Relaxed structures from a DFT study of one Cr atom on free-standing monolayer GaS with one S vacancy in the upper face

They can include metastable forms and reference structures, such as a clean host or a free molecule. Learned potentials proposed many of the starting structures, and made any amorphous part.

A slab (CrGa32S31, net moment 2 μB), relaxed in r2SCAN+rVV10:
64
Lattice="14.3082 0 0 -7.1541 12.3913 0 0 0 19" pbc="T T F"
Cr -0.413 1.606 6.726
S -6.51 11.986 6.774
S 7.214 0.004 7.643
S 1.715 3.051 7.581
S 5.369 3.089 7.591
S -1.848 3.281 7.581
S 0.032 6.215 7.595
S 3.584 6.193 7.601
S 7.16 6.192 7.599
S 10.732 6.179 7.649
S -5.275 9.186 7.586
S -1.714 9.255 7.573
S 1.819 9.309 7.596
S 5.35 9.314 7.552
S -3.401 12.361 7.559
S 10.741 0.048 7.658
S 8.912 3.096 7.668
Ga 7.225 10.429 8.408
Ga 1.772 0.814 8.46
Ga 3.572 4.11 8.639
Ga 5.384 7.258 8.649
Ga -3.5 10.288 8.622
Ga 5.425 1.032 8.7
Ga 12.617 0.999 8.706
Ga -0.021 4.183 8.7
Ga 7.111 4.151 8.704
Ga -1.766 7.22 8.687
Ga 8.945 7.202 8.708
Ga 1.808 7.251 8.673
Ga 0.032 10.317 8.688
Ga 3.59 10.355 8.673
Ga 8.965 1.03 8.752
Ga 10.649 4.154 8.757
Ga 1.488 0.753 10.944
Ga 7.211 10.721 10.916
Ga 5.324 1.039 11.121
Ga 12.476 1.047 11.144
Ga -0.032 4.115 11.127
Ga 3.521 4.067 11.081
Ga 7.103 4.159 11.149
Ga -1.777 7.227 11.13
Ga 1.791 7.236 11.109
Ga 5.392 7.296 11.087
Ga 8.902 7.267 11.127
Ga -3.544 10.312 11.053
Ga 0.012 10.32 11.132
Ga 3.585 10.359 11.108
Ga 8.934 1.044 11.187
Ga 10.709 4.139 11.196
S 1.702 2.896 12.023
S -5.433 9.414 12.039
S 5.493 9.457 12.036
S 3.583 6.182 12.129
S -3.696 12.386 12.063
S 5.311 3.099 12.205
S 8.898 3.123 12.238
S -3.593 6.236 12.21
S 0.017 6.18 12.199
S 7.125 6.234 12.217
S -1.783 9.291 12.198
S 1.818 9.295 12.198
S -0.034 12.386 12.216
S 12.519 3.087 12.263
S 3.591 12.387 12.274

A slab (CrGa32S31, net moment 2 μB), relaxed in r2SCAN+rVV10:
64
Lattice="14.3082 0 0 -7.1541 12.3913 0 0 0 19" pbc="T T F"
S 0.085 0.19 6.977
S 1.839 3.287 7.002
S 3.691 0.036 7.078
S -5.281 9.361 7.13
S 7.228 0.034 7.2
S 10.754 0.011 7.239
S 8.965 3.149 7.225
S -1.792 3.154 7.199
S 5.412 3.172 7.195
S 0.01 6.257 7.208
S -1.733 9.328 7.182
S -3.597 6.261 7.265
S 3.619 6.296 7.287
S 7.156 6.277 7.283
S 1.83 9.327 7.269
S 5.457 9.416 7.449
Ga 1.918 1.217 8.047
Ga 5.421 1.079 8.224
Ga 12.601 1.062 8.246
Ga 0.042 4.162 8.221
Ga 3.584 4.165 8.247
Ga -3.506 10.396 8.244
Ga 7.524 10.694 8.249
Ga 8.984 1.085 8.301
Ga 7.187 4.18 8.31
Ga 10.751 4.179 8.311
Ga -1.775 7.283 8.294
Ga 1.777 7.264 8.333
Ga 8.944 7.355 8.327
Ga 0.013 10.369 8.294
Ga 5.391 7.237 8.405
Ga 3.514 10.417 8.411
Cr 5.749 9.572 9.807
Ga 1.87 0.927 10.462
Ga 12.642 0.737 10.7
Ga 5.423 1.067 10.661
Ga 8.968 1.061 10.74
Ga -0.001 4.042 10.662
Ga 3.514 4.029 10.686
Ga 10.751 4.118 10.745
Ga 7.176 4.177 10.745
Ga -1.818 7.241 10.728
Ga -0.063 10.338 10.733
Ga -3.6 10.37 10.693
Ga 7.432 11.368 10.672
Ga 1.711 7.191 10.765
Ga 8.861 7.43 10.768
Ga 5.274 7.168 10.948
Ga 3.425 10.316 10.942
S 3.636 0.062 11.704
S 1.74 2.928 11.713
S 12.562 2.939 11.701
S -5.498 9.575 11.74
S 7.171 0.019 11.786
S 5.371 3.119 11.759
S 8.948 3.122 11.822
S -0.064 6.111 11.779
S 3.464 6.072 11.824
S 10.674 6.252 11.767
S -1.842 9.307 11.799
S 10.726 0.028 11.861
S 7.165 6.232 11.862
S 1.64 9.244 11.881
S 5.196 9.224 12.023
